Relaxed structures from a DFT study of Sc on Ru's site at the basal ⟨a⟩ edge dislocation in Ru (P63/mmc)

They can include metastable forms and reference structures, such as a clean host or a free molecule. Learned potentials proposed many of the starting structures, and made any amorphous part.

The defect in the dipole's cell (Ru743Sc), relaxed in PBEsol with the first 502 atoms held:
744
Lattice="41.8698 0 0 0.0729 25.5336 2.3305 0 0 9.3219" pbc="T T T"
Ru 9.901 5.577 0.554
Ru 4.471 1.298 0.74
Ru 15.733 1.311 0.733
Ru 7.262 1.406 0.698
Ru 10.095 1.443 0.69
Ru 12.938 1.419 0.696
Ru 4.173 5.471 0.749
Ru 16.022 5.474 0.738
Ru 7.103 5.578 0.681
Ru 13.245 5.621 0.669
Ru 40.768 1.008 0.784
Ru 1.676 1.15 0.764
Ru 18.534 1.159 0.763
Ru 32.416 4.92 0.789
Ru 26.981 4.971 0.786
Ru 35.134 4.976 0.785
Ru 24.264 5.072 0.781
Ru 37.849 5.077 0.781
Ru 21.541 5.201 0.775
Ru 40.57 5.202 0.775
Ru 1.43 5.335 0.768
Ru 18.815 5.339 0.767
Ru 8.628 3.496 1.405
Ru 11.547 3.532 1.365
Ru 0.19 3.17 1.537
Ru 20.036 3.173 1.536
Ru 2.963 3.311 1.514
Ru 17.249 3.324 1.504
Ru 5.788 3.47 1.456
Ru 14.428 3.473 1.461
Ru 31.063 7.032 1.546
Ru 25.691 7.139 1.548
Ru 28.376 7.061 1.546
Ru 33.751 7.065 1.547
Ru 36.436 7.144 1.549
Ru 36.339 11.405 1.531
Ru 38.963 11.541 1.546
Ru 36.548 2.911 1.566
Ru 22.799 3.031 1.552
Ru 39.3 3.033 1.553
Ru 23.013 7.254 1.551
Ru 39.115 7.257 1.551
Ru 20.35 7.39 1.56
Ru 41.782 7.389 1.557
Ru 2.553 7.53 1.575
Ru 17.712 7.539 1.58
Ru 5.15 7.698 1.622
Ru 15.136 7.723 1.636
Ru 20.576 11.691 1.563
Ru 41.578 11.687 1.561
Ru 2.316 11.837 1.58
Ru 17.971 11.848 1.583
Ru 4.92 11.984 1.602
Ru 15.368 11.998 1.605
Ru 7.533 12.089 1.621
Ru 10.146 12.115 1.636
Ru 12.755 12.094 1.623
Ru 41.43 16 1.55
Ru 2.19 16.139 1.56
Ru 18.112 16.15 1.561
Ru 4.835 16.262 1.568
Ru 7.493 16.35 1.574
Ru 15.468 16.273 1.569
Ru 10.153 16.38 1.577
Ru 12.812 16.356 1.575
Ru 7.663 7.888 1.708
Ru 12.62 7.874 1.74
Ru 10.159 7.818 1.769
Ru 11.422 5.6 2.842
Ru 8.68 5.588 2.918
Ru 8.665 1.425 3.028
Ru 11.523 1.447 3.008
Ru 14.332 1.374 3.049
Ru 5.598 5.536 3.048
Ru 39.378 0.937 3.123
Ru 0.287 1.079 3.105
Ru 19.927 1.083 3.104
Ru 3.072 1.224 3.084
Ru 17.135 1.235 3.081
Ru 5.876 1.366 3.051
Ru 28.34 4.937 3.118
Ru 31.057 4.91 3.119
Ru 33.775 4.941 3.117
Ru 25.622 5.018 3.114
Ru 36.492 5.023 3.114
Ru 22.904 5.135 3.109
Ru 39.209 5.138 3.109
Ru 0.062 5.268 3.103
Ru 20.179 5.269 3.102
Ru 2.804 5.402 3.094
Ru 17.424 5.408 3.087
Ru 14.637 5.551 3.055
Ru 28.409 9.181 3.082
Ru 31.069 9.156 3.08
Ru 33.728 9.185 3.083
Ru 25.753 9.265 3.088
Ru 36.386 9.271 3.089
Ru 23.11 9.389 3.096
Ru 39.031 9.393 3.096
Ru 20.483 9.535 3.108
Ru 41.662 9.532 3.106
Ru 2.405 9.682 3.123
Ru 17.877 9.694 3.126
Ru 38.906 13.695 3.076
Ru 20.646 13.848 3.094
Ru 41.514 13.845 3.095
Ru 2.259 13.991 3.11
Ru 18.035 14.002 3.112
Ru 4.883 14.128 3.126
Ru 15.413 14.139 3.127
Ru 7.516 14.218 3.138
Ru 12.781 14.225 3.141
Ru 10.149 14.255 3.145
Ru 41.309 18.143 3.099
Ru 2.106 18.274 3.105
Ru 18.208 18.285 3.106
Ru 4.784 18.389 3.108
Ru 15.529 18.399 3.109
Ru 7.47 18.469 3.11
Ru 10.157 18.503 3.111
Ru 12.845 18.476 3.11
Ru 41.029 22.362 3.119
Ru 1.918 22.499 3.104
Ru 18.419 22.509 3.104
Ru 4.67 22.621 3.091
Ru 15.664 22.633 3.09
Ru 7.418 22.709 3.08
Ru 10.166 22.745 3.076
Ru 12.916 22.717 3.08
Ru 4.992 9.849 3.151
Ru 15.295 9.866 3.158
Ru 7.577 9.971 3.202
Ru 10.145 9.992 3.228
Ru 12.716 9.982 3.209
Ru 10.095 3.496 3.707
Ru 12.965 3.523 3.729
Ru 4.374 3.387 3.818
Ru 15.847 3.402 3.819
Ru 7.219 3.535 3.766
Ru 6.004 24.78 3.836
Ru 14.339 24.794 3.835
Ru 8.776 24.852 3.818
Ru 11.563 24.857 3.816
Ru 37.924 2.969 3.89
Ru 21.42 3.101 3.875
Ru 40.679 3.101 3.876
Ru 1.574 3.241 3.858
Ru 18.645 3.248 3.851
Ru 29.719 7.038 3.877
Ru 32.407 7.041 3.877
Ru 27.032 7.095 3.877
Ru 35.094 7.098 3.878
Ru 24.351 7.192 3.88
Ru 37.776 7.198 3.88
Ru 21.679 7.32 3.885
Ru 40.451 7.322 3.884
Ru 1.236 7.458 3.894
Ru 19.028 7.463 3.896
Ru 3.858 7.61 3.922
Ru 16.419 7.627 3.931
Ru 37.652 11.47 3.869
Ru 21.881 11.614 3.884
Ru 40.271 11.614 3.884
Ru 1.012 11.762 3.901
Ru 19.273 11.769 3.903
Ru 3.618 11.914 3.922
Ru 16.671 11.926 3.925
Ru 6.225 12.043 3.942
Ru 14.065 12.057 3.946
Ru 40.121 15.926 3.873
Ru 0.873 16.07 3.886
Ru 19.427 16.079 3.886
Ru 3.511 16.205 3.895
Ru 16.792 16.215 3.895
Ru 6.163 16.311 3.901
Ru 14.141 16.321 3.902
Ru 8.823 16.374 3.906
Ru 11.482 16.376 3.906
Ru 0.649 20.329 3.881
Ru 3.369 20.455 3.876
Ru 16.955 20.466 3.876
Ru 6.086 20.557 3.871
Ru 8.803 20.618 3.868
Ru 11.521 20.618 3.868
Ru 14.239 20.567 3.871
Ru 39.541 24.381 3.892
Ru 0.451 24.524 3.873
Ru 19.899 24.53 3.872
Ru 3.228 24.663 3.855
Ru 17.116 24.674 3.852
Ru 6.408 7.809 3.983
Ru 13.884 7.835 4.021
Ru 8.841 12.116 3.961
Ru 11.449 12.112 3.962
Ru 8.9 7.882 4.086
Ru 11.399 7.853 4.086
Ru 10.269 5.571 5.209
Ru 13.051 5.58 5.301
Ru 40.768 1.008 5.445
Ru 1.677 1.151 5.426
Ru 18.533 1.158 5.423
Ru 4.471 1.296 5.399
Ru 15.732 1.314 5.398
Ru 7.263 1.408 5.362
Ru 10.099 1.441 5.35
Ru 12.938 1.415 5.354
Ru 32.417 4.917 5.449
Ru 26.981 4.971 5.446
Ru 35.133 4.976 5.447
Ru 24.264 5.072 5.442
Ru 37.85 5.078 5.442
Ru 21.542 5.2 5.436
Ru 40.57 5.203 5.437
Ru 1.424 5.335 5.429
Ru 18.805 5.34 5.428
Ru 4.2 5.466 5.408
Ru 16.055 5.485 5.403
Ru 6.974 5.611 5.356
Ru 27.08 9.217 5.416
Ru 29.738 9.161 5.411
Ru 32.398 9.161 5.412
Ru 35.058 9.222 5.416
Ru 24.429 9.324 5.422
Ru 37.711 9.328 5.423
Ru 21.794 9.461 5.431
Ru 40.349 9.462 5.431
Ru 1.101 9.605 5.444
Ru 19.177 9.613 5.447
Ru 40.21 13.77 5.416
Ru 0.951 13.918 5.433
Ru 19.341 13.926 5.434
Ru 3.57 14.062 5.449
Ru 0.77 18.21 5.434
Ru 3.444 18.335 5.437
Ru 16.87 18.346 5.438
Ru 6.126 18.435 5.439
Ru 14.188 18.442 5.44
Ru 8.813 18.493 5.441
Ru 11.502 18.498 5.441
Ru 0.54 22.431 5.442
Ru 3.295 22.563 5.428
Ru 17.041 22.574 5.428
Ru 6.044 22.671 5.416
Ru 8.793 22.734 5.408
Ru 11.54 22.739 5.406
Ru 14.29 22.681 5.415
Ru 3.703 9.761 5.466
Ru 16.585 9.782 5.469
Ru 6.28 9.925 5.505
Ru 14.003 9.938 5.516
Ru 16.725 14.076 5.45
Ru 6.198 14.183 5.463
Ru 8.833 14.246 5.474
Ru 14.098 14.19 5.466
Ru 11.465 14.251 5.474
Ru 8.864 9.995 5.552
Ru 11.425 9.997 5.553
Ru 8.654 3.524 6.037
Ru 5.778 3.46 6.131
Ru 11.563 3.492 6.06
Ru 14.411 3.491 6.104
Ru 10.173 24.868 6.145
Ru 36.549 2.911 6.227
Ru 22.8 3.03 6.213
Ru 39.301 3.033 6.214
Ru 0.189 3.17 6.199
Ru 20.034 3.174 6.195
Ru 2.968 3.313 6.171
Ru 17.253 3.323 6.17
Ru 31.063 7.032 6.207
Ru 25.691 7.139 6.209
Ru 28.375 7.061 6.207
Ru 33.75 7.065 6.208
Ru 36.436 7.144 6.209
Ru 23.013 7.254 6.212
Ru 39.115 7.258 6.212
Ru 20.35 7.39 6.219
Ru 41.782 7.389 6.219
Ru 2.556 7.528 6.234
Ru 17.717 7.541 6.242
Ru 36.338 11.404 6.192
Ru 38.963 11.541 6.207
Ru 20.576 11.691 6.224
Ru 41.578 11.687 6.222
Ru 2.316 11.837 6.241
Ru 17.971 11.849 6.244
Ru 41.43 15.999 6.211
Ru 2.19 16.139 6.221
Ru 18.112 16.15 6.222
Ru 4.835 16.262 6.229
Ru 7.493 16.349 6.235
Ru 15.468 16.273 6.23
Ru 10.152 16.38 6.238
Ru 12.812 16.356 6.235
Ru 41.158 20.264 6.215
Ru 2.01 20.394 6.209
Ru 18.316 20.404 6.209
Ru 4.727 20.509 6.204
Ru 15.597 20.52 6.204
Ru 7.445 20.594 6.2
Ru 10.162 20.626 6.198
Ru 12.879 20.6 6.2
Ru 40.931 24.453 6.213
Ru 1.84 24.595 6.194
Ru 18.507 24.604 6.193
Ru 4.617 24.726 6.174
Ru 15.727 24.736 6.174
Ru 7.388 24.823 6.159
Ru 12.949 24.831 6.153
Ru 5.148 7.696 6.282
Ru 15.139 7.734 6.302
Ru 4.92 11.984 6.263
Ru 15.369 11.998 6.266
Ru 7.533 12.088 6.28
Ru 10.145 12.115 6.297
Ru 12.755 12.094 6.286
Ru 10.139 7.82 6.431
Ru 7.669 7.877 6.381
Ru 12.633 7.89 6.387
Ru 8.727 5.606 7.514
Ru 11.46 5.591 7.553
Ru 3.073 1.223 7.745
Ru 17.135 1.237 7.741
Ru 5.872 1.363 7.715
Ru 8.673 1.441 7.674
Ru 11.529 1.432 7.689
Ru 14.325 1.382 7.705
Ru 5.578 5.539 7.727
Ru 14.614 5.551 7.693
Ru 28.409 9.181 7.743
Ru 31.068 9.156 7.74
Ru 33.728 9.184 7.744
Ru 25.753 9.266 7.749
Ru 38.906 13.695 7.737
Ru 7.418 22.709 7.742
Ru 10.167 22.744 7.737
Ru 12.915 22.716 7.74
Ru 39.378 0.937 7.785
Ru 0.286 1.079 7.766
Ru 19.926 1.083 7.765
Ru 28.34 4.937 7.779
Ru 31.057 4.91 7.78
Ru 33.775 4.941 7.779
Ru 25.622 5.018 7.775
Ru 36.492 5.023 7.775
Ru 22.904 5.135 7.77
Ru 39.209 5.138 7.77
Ru 0.06 5.268 7.764
Ru 20.178 5.269 7.763
Ru 2.807 5.401 7.752
Ru 17.427 5.41 7.752
Ru 36.386 9.271 7.75
Ru 23.109 9.389 7.757
Ru 39.031 9.393 7.757
Ru 20.483 9.535 7.768
Ru 41.662 9.532 7.768
Ru 2.405 9.682 7.783
Ru 17.878 9.694 7.788
Ru 4.992 9.846 7.812
Ru 15.296 9.871 7.82
Ru 20.646 13.849 7.755
Ru 41.515 13.844 7.756
Ru 2.259 13.991 7.771
Ru 18.035 14.002 7.772
Ru 4.883 14.127 7.786
Ru 15.413 14.14 7.789
Ru 7.516 14.219 7.8
Ru 12.781 14.225 7.801
Ru 10.149 14.255 7.806
Ru 41.309 18.143 7.761
Ru 2.105 18.275 7.767
Ru 18.207 18.285 7.767
Ru 4.785 18.389 7.769
Ru 15.53 18.399 7.77
Ru 7.469 18.47 7.771
Ru 10.158 18.503 7.772
Ru 12.845 18.476 7.771
Ru 41.028 22.362 7.781
Ru 1.919 22.499 7.765
Ru 18.419 22.508 7.765
Ru 4.671 22.622 7.751
Ru 15.664 22.633 7.752
Ru 7.572 9.978 7.861
Ru 10.147 9.992 7.889
Ru 12.711 9.979 7.872
Ru 7.233 3.523 8.403
Ru 10.09 3.501 8.373
Ru 12.978 3.547 8.415
Ru 21.419 3.101 8.536
Ru 40.678 3.101 8.538
Ru 1.576 3.241 8.517
Ru 18.647 3.249 8.515
Ru 4.365 3.387 8.488
Ru 15.836 3.402 8.469
Ru 29.719 7.039 8.538
Ru 32.407 7.04 8.538
Ru 27.032 7.094 8.539
Ru 35.094 7.1 8.539
Ru 24.351 7.193 8.541
Ru 37.776 7.197 8.541
Ru 21.679 7.32 8.545
Ru 40.451 7.322 8.545
Ru 37.652 11.469 8.53
Ru 21.881 11.613 8.545
Ru 40.271 11.614 8.545
Ru 40.12 15.926 8.534
Ru 0.873 16.071 8.547
Ru 19.428 16.078 8.547
Ru 0.649 20.33 8.542
Ru 3.37 20.455 8.537
Ru 16.956 20.466 8.537
Ru 6.086 20.557 8.532
Ru 8.803 20.615 8.529
Ru 11.521 20.622 8.529
Ru 14.238 20.566 8.532
Ru 0.45 24.524 8.534
Ru 19.899 24.531 8.533
Ru 3.229 24.663 8.515
Ru 17.116 24.675 8.513
Ru 6.003 24.781 8.498
Ru 8.778 24.85 8.479
Ru 14.338 24.793 8.495
Ru 11.565 24.858 8.479
Ru 37.923 2.969 8.551
Ru 1.237 7.458 8.554
Ru 19.03 7.463 8.559
Ru 3.858 7.607 8.583
Ru 16.42 7.631 8.595
Ru 1.012 11.762 8.562
Ru 19.273 11.769 8.564
Ru 3.618 11.912 8.583
Ru 16.671 11.928 8.587
Ru 6.224 12.047 8.604
Ru 8.841 12.112 8.62
Ru 11.449 12.118 8.625
Ru 14.064 12.053 8.607
Ru 3.511 16.204 8.556
Ru 16.792 16.216 8.557
Ru 6.163 16.312 8.562
Ru 14.141 16.32 8.564
Ru 8.823 16.373 8.567
Ru 11.483 16.377 8.567
Ru 39.541 24.382 8.554
Ru 6.411 7.811 8.66
Ru 13.888 7.837 8.66
Ru 8.905 7.877 8.739
Ru 11.405 7.865 8.753
Ru 27.08 9.218 10.076
Ru 29.738 9.159 10.072
Ru 32.398 9.162 10.073
Ru 35.058 9.221 10.077
Ru 24.429 9.323 10.083
Ru 37.71 9.328 10.084
Ru 21.794 9.461 10.093
Ru 40.349 9.461 10.092
Ru 1.102 9.605 10.105
Ru 19.177 9.613 10.107
Ru 3.701 9.763 10.126
Ru 16.581 9.779 10.133
Ru 40.21 13.77 10.077
Ru 0.951 13.918 10.094
Ru 19.341 13.926 10.095
Ru 3.57 14.063 10.11
Ru 16.725 14.075 10.112
Ru 6.198 14.181 10.124
Ru 8.833 14.248 10.134
Ru 11.465 14.249 10.136
Ru 14.098 14.192 10.126
Ru 0.77 18.21 10.094
Ru 3.444 18.335 10.098
Ru 16.87 18.346 10.099
Ru 6.126 18.434 10.101
Ru 14.188 18.444 10.101
Ru 8.813 18.495 10.102
Ru 11.502 18.497 10.102
Ru 0.54 22.431 10.102
Ru 3.295 22.563 10.089
Ru 17.041 22.575 10.089
Ru 6.044 22.671 10.077
Ru 8.793 22.735 10.068
Ru 11.541 22.739 10.069
Ru 14.289 22.68 10.076
Ru 6.283 9.923 10.167
Ru 14.004 9.938 10.177
Ru 8.863 10.001 10.21
Ru 11.424 9.991 10.218
Ru 4.617 24.724 10.837
Ru 15.725 24.739 10.833
Ru 7.392 24.823 10.816
Ru 12.953 24.833 10.817
Ru 10.167 24.869 10.807
Ru 41.159 20.264 10.876
Ru 2.01 20.394 10.87
Ru 18.316 20.404 10.87
Ru 4.728 20.509 10.865
Ru 15.597 20.52 10.865
Ru 7.445 20.593 10.861
Ru 10.162 20.626 10.859
Ru 12.88 20.6 10.861
Ru 40.932 24.453 10.874
Ru 1.84 24.595 10.855
Ru 18.506 24.604 10.854
Ru 29.664 0.646 0.815
Ru 26.896 0.721 0.811
Ru 32.447 0.671 0.818
Ru 35.224 0.763 0.809
Ru 24.105 0.863 0.797
Ru 37.999 0.879 0.798
Ru 21.319 1.011 0.782
Ru 29.698 4.913 0.784
Ru 28.434 11.302 1.523
Ru 31.071 11.272 1.52
Ru 33.708 11.31 1.526
Ru 25.803 11.393 1.534
Ru 23.184 11.536 1.548
Ru 28.485 15.531 1.481
Ru 31.064 15.501 1.473
Ru 33.637 15.565 1.497
Ru 25.913 15.666 1.512
Ru 36.213 15.709 1.524
Ru 23.335 15.844 1.54
Ru 38.81 15.854 1.54
Ru 28.31 2.807 1.569
Ru 31.052 2.782 1.571
Ru 33.799 2.825 1.568
Ru 25.562 2.898 1.561
Ru 20.733 16.004 1.552
Ru 31.071 13.393 3.044
Ru 28.562 17.595 3.002
Ru 31.018 17.599 2.964
Ru 33.516 17.683 3.014
Ru 26.063 17.818 3.033
Ru 28.286 0.676 3.146
Ru 33.838 0.716 3.143
Ru 25.5 0.79 3.133
Ru 36.613 0.819 3.134
Ru 22.713 0.938 3.119
Ru 28.454 13.422 3.051
Ru 33.688 13.446 3.054
Ru 25.843 13.532 3.06
Ru 36.296 13.558 3.065
Ru 23.246 13.69 3.079
Ru 36.05 17.863 3.067
Ru 23.491 18 3.085
Ru 38.662 18.003 3.089
Ru 20.864 18.149 3.098
Ru 23.949 22.221 3.135
Ru 38.278 22.228 3.131
Ru 21.178 22.369 3.116
Ru 31.054 0.65 3.15
Ru 26.798 22.048 3.173
Ru 32.649 21.989 3.189
Ru 35.499 22.101 3.163
Ru 29.71 21.959 3.262
Ru 29.781 15.493 3.806
Ru 32.347 15.516 3.809
Ru 27.197 15.574 3.825
Ru 34.927 15.63 3.846
Ru 26.938 2.845 3.894
Ru 29.682 2.783 3.902
Ru 32.425 2.796 3.9
Ru 35.176 2.868 3.896
Ru 24.183 2.962 3.885
Ru 27.118 11.338 3.859
Ru 29.753 11.276 3.854
Ru 32.39 11.284 3.853
Ru 35.025 11.355 3.861
Ru 24.492 11.46 3.871
Ru 24.626 15.757 3.862
Ru 37.51 15.782 3.863
Ru 22.037 15.926 3.876
Ru 34.278 19.968 3.949
Ru 25.144 20.063 3.902
Ru 37.083 20.07 3.901
Ru 22.388 20.201 3.888
Ru 39.806 20.195 3.889
Ru 19.672 20.339 3.882
Ru 28.305 24.083 3.938
Ru 31.154 24.074 3.926
Ru 33.976 24.13 3.922
Ru 25.489 24.22 3.902
Ru 36.773 24.257 3.905
Ru 22.682 24.384 3.887
Ru 27.874 19.86 3.997
Ru 31.526 19.859 4.072
Ru 32.272 17.605 5.3
Ru 27.305 17.675 5.333
Ru 29.774 17.682 5.266
Ru 21.318 1.011 5.443
Ru 29.699 4.91 5.447
Ru 29.763 13.403 5.378
Ru 32.38 13.412 5.382
Ru 27.146 13.469 5.388
Ru 34.992 13.496 5.391
Ru 24.543 13.606 5.4
Ru 37.598 13.627 5.403
Ru 21.945 13.769 5.417
Ru 34.771 17.771 5.371
Ru 24.783 17.913 5.397
Ru 37.353 17.935 5.41
Ru 22.179 18.077 5.424
Ru 39.982 18.071 5.428
Ru 19.536 18.218 5.433
Ru 19.794 22.441 5.44
Ru 26.891 0.728 5.464
Ru 29.668 0.652 5.479
Ru 32.446 0.678 5.478
Ru 35.227 0.769 5.467
Ru 24.105 0.865 5.456
Ru 38 0.879 5.459
Ru 28.271 21.921 5.548
Ru 31.214 21.982 5.534
Ru 34.087 22.043 5.516
Ru 25.353 22.145 5.478
Ru 36.893 22.165 5.472
Ru 22.563 22.295 5.456
Ru 39.66 22.295 5.455
Ru 28.491 15.537 6.136
Ru 31.057 15.51 6.13
Ru 28.309 2.807 6.231
Ru 31.053 2.781 6.233
Ru 33.8 2.827 6.229
Ru 25.562 2.901 6.221
Ru 28.435 11.304 6.186
Ru 31.071 11.273 6.183
Ru 33.708 11.314 6.188
Ru 25.803 11.395 6.196
Ru 23.184 11.536 6.209
Ru 33.637 15.562 6.165
Ru 25.908 15.659 6.182
Ru 36.216 15.705 6.186
Ru 23.334 15.843 6.199
Ru 38.81 15.854 6.201
Ru 20.732 16.004 6.214
Ru 35.714 20.009 6.243
Ru 23.768 20.133 6.223
Ru 38.441 20.133 6.224
Ru 21.027 20.272 6.215
Ru 26.908 24.134 6.24
Ru 35.381 24.197 6.242
Ru 24.08 24.307 6.225
Ru 38.162 24.321 6.228
Ru 21.29 24.459 6.209
Ru 26.502 19.973 6.257
Ru 32.771 19.958 6.319
Ru 29.727 24.038 6.279
Ru 32.571 24.096 6.256
Ru 30.019 19.893 6.44
Ru 28.579 17.65 7.6
Ru 31.006 17.632 7.612
Ru 28.453 13.431 7.71
Ru 31.071 13.404 7.706
Ru 33.687 13.444 7.717
Ru 25.845 13.536 7.726
Ru 36.295 13.56 7.727
Ru 23.246 13.689 7.74
Ru 33.515 17.686 7.667
Ru 26.058 17.817 7.71
Ru 36.049 17.867 7.728
Ru 23.494 17.999 7.744
Ru 31.054 0.647 7.81
Ru 28.283 0.674 7.804
Ru 33.841 0.721 7.805
Ru 25.495 0.797 7.794
Ru 36.613 0.82 7.796
Ru 22.712 0.939 7.781
Ru 38.661 18.003 7.752
Ru 20.863 18.149 7.76
Ru 26.769 22.061 7.824
Ru 35.5 22.102 7.817
Ru 23.956 22.223 7.799
Ru 38.28 22.23 7.793
Ru 21.175 22.37 7.777
Ru 29.716 21.915 7.946
Ru 32.672 22.034 7.867
Ru 24.182 2.963 8.547
Ru 27.118 11.339 8.52
Ru 29.753 11.281 8.512
Ru 32.389 11.283 8.514
Ru 35.024 11.357 8.522
Ru 24.492 11.461 8.532
Ru 29.774 15.51 8.454
Ru 32.35 15.521 8.479
Ru 27.201 15.597 8.49
Ru 34.924 15.638 8.507
Ru 24.628 15.759 8.523
Ru 37.51 15.78 8.526
Ru 22.037 15.926 8.538
Ru 22.387 20.202 8.548
Ru 39.806 20.194 8.55
Ru 19.672 20.339 8.543
Ru 22.682 24.385 8.547
Ru 26.937 2.847 8.558
Ru 29.682 2.773 8.563
Ru 32.425 2.798 8.563
Ru 35.176 2.868 8.558
Ru 27.88 19.872 8.57
Ru 34.287 19.972 8.59
Ru 25.147 20.064 8.569
Ru 37.084 20.073 8.564
Ru 28.31 24.096 8.576
Ru 31.139 24.059 8.59
Ru 25.483 24.232 8.562
Ru 33.989 24.153 8.582
Ru 36.773 24.259 8.564
Ru 31.544 19.876 8.66
Ru 29.791 17.595 9.894
Ru 29.763 13.398 10.037
Ru 32.38 13.413 10.042
Ru 27.148 13.471 10.047
Ru 27.33 17.715 10.019
Ru 32.242 17.656 9.972
Ru 34.769 17.782 10.028
Ru 34.993 13.496 10.051
Ru 24.544 13.607 10.062
Ru 37.598 13.627 10.064
Ru 21.945 13.768 10.078
Ru 24.788 17.913 10.055
Ru 37.349 17.938 10.073
Ru 22.18 18.077 10.084
Ru 39.981 18.071 10.088
Ru 19.537 18.218 10.095
Ru 25.365 22.15 10.144
Ru 36.899 22.165 10.136
Ru 22.555 22.296 10.115
Ru 39.66 22.295 10.115
Ru 19.795 22.44 10.102
Ru 28.167 22.015 10.168
Ru 31.275 21.996 10.205
Ru 34.09 22.058 10.168
Ru 26.514 19.98 10.919
Ru 35.691 20.021 10.902
Ru 23.761 20.133 10.881
Ru 38.45 20.131 10.885
Ru 21.03 20.271 10.876
Ru 29.726 24.018 10.931
Ru 32.584 24.11 10.926
Ru 26.889 24.165 10.913
Ru 35.383 24.198 10.905
Ru 24.077 24.308 10.884
Ru 38.164 24.321 10.889
Ru 21.289 24.459 10.87
Sc 29.691 19.901 11.026
Ru 32.958 19.9 10.978
